Relaxed point defects in Zr5CN4 (R-3m)

Each is one defect in a periodic cell, named by the atoms that it adds and removes. Nearby atoms may have rearranged, and its site needn't be the most stable one. Unless it was free, the lattice is the bulk crystal's, which may come from another functional.

One interstitial Ni atom (C7N28NiZr35), relaxed in r2SCAN with the lattice free:
71
Lattice="-8.2124 -2.8449 0 14.7824 -2.8449 0 24.6373 -4.7414 13.3327" pbc="T T T"
Zr -4.921 -2.845 0.013
Zr 4.931 -2.846 0.022
Zr 8.215 -2.849 0.013
Zr 11.498 -2.844 0.013
N 4.93 -4.732 1.321
N 8.214 -4.736 1.326
N 11.496 -4.747 1.326
N 0.003 -1.898 1.311
N 3.298 -1.903 1.321
N 6.564 -1.903 1.321
N 9.865 -1.9 1.326
Zr -3.27 -3.788 2.643
Zr -0.004 -3.823 2.588
Zr 3.277 -3.787 2.643
Zr 6.572 -3.807 2.643
Zr 9.858 -3.794 2.637
Zr 13.122 -3.774 2.588
Zr 16.456 -3.786 2.588
N 6.579 -5.679 3.898
N 9.849 -5.697 3.931
N 13.13 -5.692 3.898
N 16.435 -5.702 3.898
N 11.51 -2.851 3.931
N 4.931 -2.846 3.925
N 8.215 -2.835 3.931
Zr 14.785 -4.743 5.045
Zr 21.357 -4.752 5.335
Zr 4.922 -4.739 5.335
Zr 8.222 -4.735 5.334
Zr 11.491 -4.741 5.334
Zr 18.078 -4.736 5.335
Zr 9.861 -1.907 5.334
C 18.104 -6.668 6.649
C 21.364 -6.596 6.649
C 19.671 -3.808 6.649
C 14.791 -6.642 6.656
C 9.858 -3.794 6.67
C 13.138 -3.798 6.656
C 16.427 -3.788 6.656
Ni 14.785 -4.743 7.343
Zr 9.809 -5.695 7.981
Zr 19.713 -5.691 8.006
Zr 26.311 -5.731 7.981
Zr 23.019 -5.646 7.981
Zr 21.366 -8.273 8.097
Zr 12.91 -5.814 8.097
Zr 16.651 -5.831 8.097
N 19.713 -7.583 9.428
N 23.004 -7.564 9.425
N 26.259 -7.594 9.425
N 24.657 -4.76 9.425
N 14.785 -4.743 9.438
N 18.074 -4.744 9.428
N 21.352 -4.745 9.428
Zr 18.098 -6.668 10.736
Zr 31.206 -6.654 10.725
Zr 14.775 -6.628 10.725
Zr 21.367 -6.601 10.736
Zr 24.64 -6.639 10.687
Zr 27.94 -6.635 10.725
Zr 34.457 -6.649 10.736
N 24.627 -8.533 12.021
N 27.926 -8.537 12.008
N 31.211 -8.535 12.008
N 19.713 -5.691 12.032
N 23.007 -5.681 12.021
N 26.287 -5.704 12.021
N 29.567 -5.691 12.008
Zr 16.431 -7.585 13.325
Zr 22.994 -7.586 13.325
Zr 26.284 -7.591 13.325
